Relaxed point defects in Sb2Se3 (C2/m)

Each is one defect in a periodic cell, named by the atoms that it adds and removes. Nearby atoms may have rearranged, and its site needn't be the most stable one. Unless it was free, the lattice is the bulk crystal's, which may come from another functional.

One Se vacancy (Sb20Se29, charge +2), loosely relaxed in r2SCAN+rVV10:
49
Lattice="-1.0067 0 9.8465 7.0503 -10.0014 -0.1148 7.0503 10.0014 -0.1148" pbc="T T T"
Se 5.222 -3.98 0.187
Se 12.319 -2.001 0.172
Se 12.318 2.002 0.169
Se 5.221 3.976 0.189
Sb 9.686 -5.965 1.214
Sb 9.723 -1.979 1.225
Sb 2.744 -0.006 1.162
Sb 9.722 1.975 1.227
Sb 9.686 5.964 1.214
Se 0.501 -0.002 2.546
Se 7.214 -5.965 2.71
Se 7.19 -1.982 2.727
Se 7.191 1.976 2.725
Se 7.214 5.96 2.711
Se 10.579 -4.031 3.306
Se 3.535 -2.026 3.339
Se 10.55 -0.002 3.329
Se 3.538 2.025 3.344
Se 10.578 4.025 3.307
Sb 8.141 -3.965 4.263
Sb 8.139 3.959 4.264
Sb 1.171 -2.016 4.375
Sb 8.148 -0.004 4.356
Sb 1.17 2.008 4.373
Sb 11.957 -2.004 5.192
Sb 4.863 0.001 5.242
Sb 11.955 2 5.192
Sb 4.953 -4.024 5.311
Sb 4.954 4.019 5.309
Se 9.563 -2.007 6.276
Se 2.447 -0.003 6.263
Se 9.561 2.002 6.277
Se 2.529 -3.839 6.495
Se 2.53 3.838 6.5
Se 12.928 -0.002 6.759
Se 5.868 -6.001 6.9
Se 5.812 -1.995 6.862
Se 5.816 1.989 6.857
Se 5.868 5.999 6.901
Sb 10.446 -3.934 8.336
Sb 10.485 -0.002 8.294
Sb 10.443 3.932 8.333
Sb 3.33 -2.069 8.354
Sb 3.326 2.062 8.358
Se 7.841 -3.933 9.396
Se 7.876 -0.003 9.386
Se 7.841 3.929 9.398
Se 0.733 -2.038 9.483
Se 0.736 2.034 9.48

One Se vacancy (Sb20Se29, charge -2), relaxed in r2SCAN+rVV10:
49
Lattice="-1.0067 0 9.8465 7.0503 -10.0014 -0.1148 7.0503 10.0014 -0.1148" pbc="T T T"
Se 12.319 -1.989 0.098
Se 12.319 1.99 0.101
Se 5.148 -4.036 0.247
Se 5.207 -0.001 0.205
Se 5.148 4.039 0.244
Sb 9.676 -5.956 1.256
Sb 9.672 -1.948 1.268
Sb 9.674 1.949 1.274
Sb 9.675 5.96 1.257
Sb 2.616 0.002 1.376
Se 7.192 -2.074 2.679
Se 7.19 2.075 2.68
Se 7.184 -6.004 2.834
Se 7.183 6.006 2.834
Se 0.2 -0.001 2.888
Se 10.573 -4.018 3.216
Se 10.572 4.017 3.216
Se 3.499 -2.038 3.311
Se 3.5 2.041 3.31
Sb 8.211 0.001 4.166
Sb 8.199 -3.991 4.321
Sb 8.198 3.991 4.321
Sb 1.166 -2.015 4.497
Sb 1.167 2.014 4.494
Sb 11.815 -1.459 4.912
Sb 11.816 1.476 4.922
Sb 5.338 0.002 5.237
Sb 5.017 -4.043 5.417
Sb 5.016 4.045 5.417
Se 9.55 -1.91 6.141
Se 9.547 1.914 6.144
Se 2.523 -4.032 6.32
Se 2.522 4.032 6.32
Se 2.585 0.001 6.361
Se 13.044 0.001 6.73
Se 5.928 -1.976 6.899
Se 5.928 1.978 6.9
Se 5.906 -5.823 7.063
Se 5.904 5.825 7.064
Sb 10.432 -0.002 8.286
Sb 3.502 -6.025 8.369
Sb 3.273 -1.946 8.354
Sb 3.272 1.945 8.353
Sb 3.501 6.025 8.365
Se 7.868 0.002 9.285
Se 7.8 -3.794 9.496
Se 0.767 -1.991 9.479
Se 0.766 1.991 9.477
Se 7.803 3.793 9.497

One Se vacancy (Sb20Se29, charge +1, atomic moments summing to 0.5 μB), relaxed in r2SCAN+rVV10:
49
Lattice="-1.0067 0 9.8465 7.0503 -10.0014 -0.1148 7.0503 10.0014 -0.1148" pbc="T T T"
Se 5.223 -3.963 0.195
Se 12.292 -2.019 0.18
Se 12.292 2.018 0.178
Se 5.222 3.96 0.199
Sb 2.824 -0.001 1.14
Sb 9.704 -5.971 1.213
Sb 9.699 -1.995 1.213
Sb 9.698 1.993 1.213
Sb 9.705 5.968 1.212
Se 0.452 -0.003 2.585
Se 7.221 -5.978 2.716
Se 7.224 5.972 2.716
Se 7.185 -1.999 2.756
Se 7.186 1.994 2.756
Se 10.579 -4.02 3.285
Se 3.552 -2.026 3.347
Se 10.552 -0.002 3.29
Se 3.551 2.022 3.348
Se 10.58 4.013 3.284
Sb 8.157 -4.017 4.308
Sb 8.152 -0.004 4.345
Sb 8.159 4.01 4.309
Sb 1.163 -1.983 4.359
Sb 1.161 1.975 4.358
Sb 11.959 -2.008 5.179
Sb 11.96 2.005 5.178
Sb 4.908 -3.993 5.302
Sb 4.877 -0.001 5.265
Sb 4.911 3.988 5.303
Se 9.574 -1.994 6.276
Se 2.453 -0.001 6.285
Se 9.574 1.99 6.275
Se 2.5 -3.863 6.472
Se 2.5 3.86 6.475
Se 12.947 -0.002 6.732
Se 5.853 -5.995 6.887
Se 5.818 -1.99 6.866
Se 5.821 1.986 6.866
Se 5.853 5.992 6.887
Sb 10.486 -0.002 8.301
Sb 3.389 -6.034 8.432
Sb 3.337 -1.977 8.405
Sb 3.337 1.974 8.404
Sb 3.389 6.03 8.434
Se 7.886 -0.003 9.35
Se 7.836 -3.978 9.381
Se 7.835 3.974 9.381
Se 0.761 -2.008 9.49
Se 0.763 2.003 9.486

One Sb vacancy (Sb19Se30, charge -3), loosely relaxed in r2SCAN+rVV10:
49
Lattice="-1.0067 0 9.8465 7.0503 -10.0014 -0.1148 7.0503 10.0014 -0.1148" pbc="T T T"
Se 12.325 -1.949 0.128
Se 12.328 1.948 0.128
Se 5.346 -0.001 0.233
Se 5.306 -4.024 0.266
Se 5.305 4.023 0.268
Sb 2.714 -4.036 1.257
Sb 2.748 -0.002 1.338
Sb 2.714 4.035 1.261
Sb 9.596 -1.908 1.41
Sb 9.598 1.904 1.411
Se 7.168 -2.121 2.642
Se 7.171 2.118 2.64
Se 7.248 -6.083 2.741
Se 7.248 6.079 2.74
Se 0.273 -0.002 2.843
Se 10.547 -4.021 3.275
Se 10.545 4.018 3.276
Se 3.59 -2.01 3.395
Se 3.588 2.007 3.396
Se 10.146 0 3.524
Sb 8.071 -3.923 4.223
Sb 8.07 3.92 4.223
Sb 1.191 -2.021 4.452
Sb 1.189 2.016 4.452
Sb 11.793 -1.898 5.028
Sb 11.79 1.895 5.025
Sb 5.008 -0.001 5.241
Sb 4.948 -4.064 5.338
Sb 4.947 4.062 5.338
Se 9.504 -2.025 6.276
Se 9.504 2.023 6.277
Se 2.54 -4.003 6.38
Se 2.648 -0.001 6.358
Se 2.539 4.001 6.38
Se 12.829 -0.001 6.675
Se 5.879 -6.083 6.797
Se 5.879 6.082 6.798
Se 5.926 -2.032 6.864
Se 5.924 2.03 6.864
Sb 10.447 -3.871 8.251
Sb 10.448 3.868 8.25
Sb 3.491 -2.04 8.412
Sb 10.425 -0.001 8.351
Sb 3.49 2.036 8.414
Se 7.9 -3.982 9.367
Se 7.901 3.981 9.365
Se 0.869 -1.978 9.471
Se 7.781 -0.002 9.483
Se 0.871 1.974 9.472

One interstitial Se atom (Sb20Se31, charge -2), loosely relaxed in r2SCAN+rVV10:
51
Lattice="-1.0067 0 9.8465 7.0503 -10.0014 -0.1148 7.0503 10.0014 -0.1148" pbc="T T T"
Se 5.122 -3.999 0.026
Se 12.286 2.024 0.132
Se 5.24 -0.019 0.242
Se 12.224 -1.932 0.259
Se 5.192 3.935 0.367
Sb 9.522 -5.904 1.073
Sb 9.494 -2.093 1.092
Sb 9.685 6.003 1.125
Sb 9.715 1.962 1.204
Sb 2.669 0.042 1.322
Se 7.477 -4.02 1.552
Se 7.256 6.001 2.687
Se 7.232 2.063 2.806
Se 0.187 -0.06 2.916
Se 6.997 -6.486 3.117
Se 7.035 -1.518 3.085
Se 10.641 -3.996 3.32
Se 10.515 -0.013 3.307
Se 10.62 3.992 3.253
Se 3.573 -1.994 3.36
Se 3.464 2.018 3.421
Sb 8.087 -4 4.079
Sb 8.21 4.056 4.309
Sb 1.16 -2.057 4.415
Sb 8.191 0.218 4.517
Sb 1.141 1.785 4.633
Sb 11.986 -1.99 5.064
Sb 11.938 2.02 5.157
Sb 4.928 4 5.17
Sb 4.964 -4.002 5.302
Sb 4.891 -0.009 5.279
Se 2.54 -3.999 6.294
Se 9.705 -2.104 6.321
Se 9.561 2.06 6.307
Se 2.518 -0.056 6.42
Se 2.652 4.107 6.432
Se 6.143 6.001 6.521
Se 12.878 -0.009 6.784
Se 5.827 -5.99 6.916
Se 5.829 -2.009 6.914
Se 5.831 2.012 6.892
Sb 10.372 3.95 8.206
Sb 3.323 -1.952 8.321
Sb 10.48 -0.056 8.294
Sb 3.434 2.058 8.406
Sb 3.778 6.006 8.417
Se 8.287 -4.005 8.916
Se 7.796 0.002 9.338
Se 7.772 3.962 9.391
Se 0.722 -1.962 9.51
Se 0.751 2 9.452

One interstitial Sb atom (Sb21Se30, charge +5), loosely relaxed in r2SCAN+rVV10:
51
Lattice="-1.0067 0 9.8465 7.0503 -10.0014 -0.1148 7.0503 10.0014 -0.1148" pbc="T T T"
Sb 7.052 -2.006 -0.099
Se 12.354 2.073 0.118
Se 5.094 -3.884 0.186
Se 12.528 -1.996 0.15
Se 5.112 -0.115 0.182
Se 5.305 3.934 0.227
Sb 9.744 2.083 1.239
Sb 9.493 5.993 1.23
Sb 2.461 0.007 1.345
Sb 10.134 -1.997 1.368
Sb 2.698 3.917 1.354
Se 7.25 -5.956 2.712
Se 7.386 -1.999 2.688
Se 7.251 1.956 2.722
Se 7.174 5.973 2.709
Se 0.133 0.035 2.818
Se 10.55 4.026 3.237
Se 10.685 -4.017 3.289
Se 3.436 -2.001 3.27
Se 10.687 0.019 3.283
Se 3.505 1.974 3.362
Sb 8.284 -4.051 4.329
Sb 8.292 0.057 4.342
Sb 8.125 3.951 4.283
Sb 1.101 -1.997 4.415
Sb 1.073 2.055 4.394
Sb 11.996 -1.997 5.193
Sb 12.024 2.061 5.207
Sb 4.813 -4.048 5.281
Sb 4.814 0.049 5.278
Sb 4.976 3.948 5.325
Se 9.595 1.977 6.248
Se 2.413 -4.012 6.331
Se 9.663 -1.998 6.339
Se 2.415 0.017 6.33
Se 2.551 4.026 6.374
Se 12.962 0.039 6.792
Se 5.847 -5.955 6.897
Se 5.699 -2.003 6.936
Se 5.852 1.955 6.894
Se 5.915 5.971 6.907
Sb 2.974 -1.996 8.234
Sb 10.648 0.009 8.264
Sb 10.405 3.92 8.262
Sb 3.36 2.087 8.37
Sb 3.596 5.996 8.371
Se 7.992 -3.888 9.434
Se 7.992 -0.126 9.431
Se 7.79 3.929 9.382
Se 0.575 -1.996 9.456
Se 0.751 2.075 9.494

One interstitial Sb atom (Sb21Se30, charge +3), relaxed in r2SCAN+rVV10:
51
Lattice="-1.0067 0 9.8465 7.0503 -10.0014 -0.1148 7.0503 10.0014 -0.1148" pbc="T T T"
Sb 7.093 -2.004 -0.03
Se 12.491 -1.997 0.138
Se 12.363 2.057 0.092
Se 5.098 -3.967 0.239
Se 5.111 -0.037 0.227
Se 5.311 3.953 0.208
Sb 9.729 2.042 1.198
Sb 10.111 -1.993 1.295
Sb 2.678 3.962 1.31
Sb 9.516 5.989 1.26
Sb 2.484 0.011 1.382
Se 7.269 -5.946 2.702
Se 7.272 1.946 2.707
Se 7.187 5.97 2.763
Se 7.147 -2.001 2.881
Se 0.145 0.037 2.871
Se 10.66 -3.995 3.271
Se 3.473 -2.004 3.347
Se 10.661 -0.003 3.266
Se 10.564 4.023 3.256
Se 3.519 1.979 3.378
Sb 8.151 3.941 4.297
Sb 8.253 -4.027 4.351
Sb 8.258 0.03 4.354
Sb 1.098 2.063 4.406
Sb 1.129 -2 4.487
Sb 11.977 -2.001 5.134
Sb 12.022 2.069 5.182
Sb 4.822 -4.024 5.277
Sb 4.822 0.03 5.272
Sb 4.973 3.943 5.302
Se 9.614 1.974 6.235
Se 2.411 -4.021 6.324
Se 9.628 -1.999 6.275
Se 2.415 0.022 6.329
Se 2.567 4.029 6.359
Se 12.976 0.034 6.725
Se 5.929 5.976 6.843
Se 5.827 -5.956 6.9
Se 5.793 -1.999 6.884
Se 5.832 1.957 6.895
Sb 10.636 0.03 8.223
Sb 2.993 -1.999 8.289
Sb 10.417 3.956 8.289
Sb 3.581 5.977 8.337
Sb 3.369 2.055 8.396
Se 8.02 -4.033 9.313
Se 8.023 0.021 9.314
Se 7.783 3.957 9.401
Se 0.578 -1.995 9.52
Se 0.744 2.043 9.514

One interstitial Sb atom (Sb21Se30, charge +4, atomic moments summing to 0.7 μB), loosely relaxed in r2SCAN+rVV10:
51
Lattice="-1.0067 0 9.8465 7.0503 -10.0014 -0.1148 7.0503 10.0014 -0.1148" pbc="T T T"
Sb 7.053 -2.003 -0.101
Se 12.526 -1.997 0.124
Se 12.357 2.071 0.106
Se 5.083 -3.931 0.216
Se 5.097 -0.068 0.209
Se 5.305 3.937 0.22
Sb 9.739 2.062 1.228
Sb 9.498 5.995 1.243
Sb 10.13 -1.996 1.347
Sb 2.69 3.938 1.342
Sb 2.464 0.005 1.363
Se 7.255 -5.95 2.712
Se 7.336 -1.998 2.737
Se 7.261 1.952 2.719
Se 7.175 5.967 2.737
Se 0.133 0.038 2.849
Se 10.554 4.027 3.243
Se 10.691 -4.02 3.296
Se 3.448 -2.003 3.303
Se 10.691 0.023 3.294
Se 3.508 1.974 3.365
Sb 8.282 -4.046 4.337
Sb 8.134 3.945 4.296
Sb 1.11 -2.001 4.449
Sb 8.287 0.052 4.352
Sb 1.081 2.061 4.407
Sb 11.987 -1.997 5.161
Sb 12.016 2.064 5.198
Sb 4.815 -4.042 5.275
Sb 4.818 0.043 5.266
Sb 4.966 3.944 5.316
Se 9.591 1.977 6.245
Se 2.406 -4.017 6.32
Se 9.651 -1.998 6.308
Se 2.411 0.022 6.319
Se 2.545 4.027 6.368
Se 12.967 0.041 6.761
Se 5.84 -5.95 6.899
Se 5.753 -2 6.887
Se 5.841 1.949 6.894
Se 5.918 5.968 6.876
Sb 10.646 0.012 8.248
Sb 2.976 -1.998 8.261
Sb 10.409 3.941 8.272
Sb 3.36 2.068 8.38
Sb 3.593 5.994 8.358
Se 8.007 -3.934 9.403
Se 8.008 -0.077 9.399
Se 7.789 3.933 9.393
Se 0.574 -1.995 9.482
Se 0.748 2.067 9.505

One interstitial Sb atom (Sb21Se30, charge +2, atomic moments summing to 0.5 μB), relaxed in r2SCAN+rVV10:
51
Lattice="-1.0067 0 9.8465 7.0503 -10.0014 -0.1148 7.0503 10.0014 -0.1148" pbc="T T T"
Sb 7.086 -2.002 -0.084
Se 12.382 2.095 0.105
Se 5.116 -3.95 0.211
Se 12.475 -1.998 0.168
Se 5.125 -0.047 0.203
Se 5.329 3.917 0.223
Sb 9.754 2.041 1.219
Sb 9.514 5.986 1.22
Sb 10.064 -1.997 1.327
Sb 2.476 0.015 1.335
Sb 2.708 3.961 1.332
Se 7.278 -5.912 2.713
Se 7.28 1.914 2.714
Se 7.195 5.957 2.744
Se 7.256 -2.001 2.882
Se 0.152 0.046 2.854
Se 10.57 4.016 3.242
Se 10.64 -3.992 3.316
Se 3.458 -2 3.303
Se 10.64 -0.007 3.314
Se 3.522 1.986 3.357
Sb 8.151 3.929 4.28
Sb 8.24 -4.021 4.413
Sb 8.24 0.02 4.41
Sb 1.098 2.075 4.389
Sb 1.134 -2.002 4.475
Sb 11.969 -2 5.147
Sb 4.82 -4.025 5.208
Sb 4.822 0.027 5.209
Sb 12.018 2.065 5.197
Sb 4.966 3.942 5.318
Se 2.419 -4.021 6.285
Se 9.644 -1.997 6.327
Se 2.422 0.025 6.289
Se 9.615 1.982 6.271
Se 2.562 4.022 6.391
Se 12.982 0.038 6.737
Se 5.821 -5.929 6.883
Se 5.705 -1.999 6.881
Se 5.823 1.93 6.882
Se 5.933 5.969 6.854
Sb 3.013 -1.999 8.259
Sb 10.639 0.037 8.27
Sb 10.411 3.962 8.259
Sb 3.361 2.045 8.374
Sb 3.584 5.973 8.382
Se 8.02 -4.033 9.345
Se 8.023 0.031 9.343
Se 7.777 3.929 9.391
Se 0.559 -1.998 9.521
Se 0.735 2.074 9.5

Se in place of one Sb atom (Sb19Se31, charge +1), loosely relaxed in r2SCAN+rVV10:
50
Lattice="-1.0067 0 9.8465 7.0503 -10.0014 -0.1148 7.0503 10.0014 -0.1148" pbc="T T T"
Se 12.286 -2.034 0.108
Se 12.288 2.032 0.111
Se 5.23 -3.985 0.252
Se 5.196 0.003 0.259
Se 5.229 3.985 0.254
Sb 9.752 -2.001 1.135
Sb 9.754 2.004 1.134
Sb 9.664 -5.997 1.228
Sb 9.664 5.997 1.23
Sb 2.584 -0.001 1.296
Se 7.231 -5.951 2.791
Se 7.306 -1.828 2.85
Se 7.306 1.827 2.849
Se 7.231 5.952 2.79
Se 0.104 0 2.855
Se 10.865 0 3.122
Se 10.611 -3.985 3.253
Se 10.609 3.982 3.253
Se 3.502 -1.994 3.372
Se 3.499 1.993 3.371
Se 8.452 -0.001 3.961
Sb 8.289 -4 4.433
Sb 1.098 -2.01 4.432
Sb 1.094 2.01 4.432
Sb 8.286 3.998 4.431
Sb 11.987 -2.018 5.221
Sb 11.982 2.016 5.219
Sb 4.904 -3.975 5.291
Sb 4.864 -0.002 5.281
Sb 4.901 3.977 5.292
Se 9.571 -1.965 6.225
Se 9.567 1.965 6.226
Se 2.476 -4 6.336
Se 2.473 4.001 6.335
Se 2.479 0 6.351
Se 12.946 0 6.78
Se 5.843 -5.965 6.915
Se 5.804 -1.999 6.906
Se 5.802 1.999 6.905
Se 5.849 5.965 6.914
Sb 10.462 0 8.249
Sb 3.368 -5.972 8.386
Sb 3.358 -1.998 8.425
Sb 3.358 1.998 8.423
Sb 3.369 5.967 8.385
Se 7.878 -0.001 9.308
Se 7.808 -3.97 9.395
Se 7.806 3.973 9.397
Se 0.726 -2.016 9.513
Se 0.726 2.012 9.515

Sb in place of one Se atom (Sb21Se29, charge -1), relaxed in r2SCAN+rVV10:
50
Lattice="-1.0067 0 9.8465 7.0503 -10.0014 -0.1148 7.0503 10.0014 -0.1148" pbc="T T T"
Se 12.316 -2 0.131
Se 12.315 2.007 0.132
Se 5.292 0.004 0.233
Se 5.268 -4.009 0.265
Se 5.27 4.017 0.264
Sb 9.738 -2.014 1.218
Sb 9.738 2.02 1.218
Sb 2.702 -3.988 1.324
Sb 2.504 0.005 1.275
Sb 2.705 3.997 1.325
Sb -0.142 0.004 2.522
Se 7.206 -5.943 2.719
Se 7.205 5.951 2.72
Se 7.251 -1.997 2.777
Se 7.251 2.001 2.777
Se 10.591 -4.001 3.279
Se 10.66 0.004 3.269
Se 10.588 4.006 3.277
Se 3.49 -2.002 3.421
Se 3.492 2.006 3.421
Sb 0.975 -1.981 4.293
Sb 0.977 1.988 4.293
Sb 8.19 -3.995 4.351
Sb 8.223 0.001 4.359
Sb 8.188 4 4.35
Sb 11.991 -2.012 5.225
Sb 11.987 2.022 5.223
Sb 4.876 -3.957 5.274
Sb 4.935 0.003 5.253
Sb 4.877 3.964 5.271
Se 9.564 -1.995 6.254
Se 9.561 2.003 6.255
Se 2.539 -4.013 6.416
Se 2.56 0.004 6.397
Se 2.541 4.019 6.415
Se 5.897 -1.983 6.839
Se 12.933 0.005 6.774
Se 5.895 1.989 6.838
Se 5.868 -5.977 6.901
Se 5.869 5.984 6.902
Sb 10.443 0.004 8.311
Sb 3.415 -5.941 8.38
Sb 3.439 -1.934 8.395
Sb 3.44 1.941 8.395
Sb 3.418 5.948 8.38
Se 7.867 -4.019 9.391
Se 0.823 -1.999 9.443
Se 7.865 0.001 9.399
Se 0.824 2.007 9.443
Se 7.865 4.024 9.39
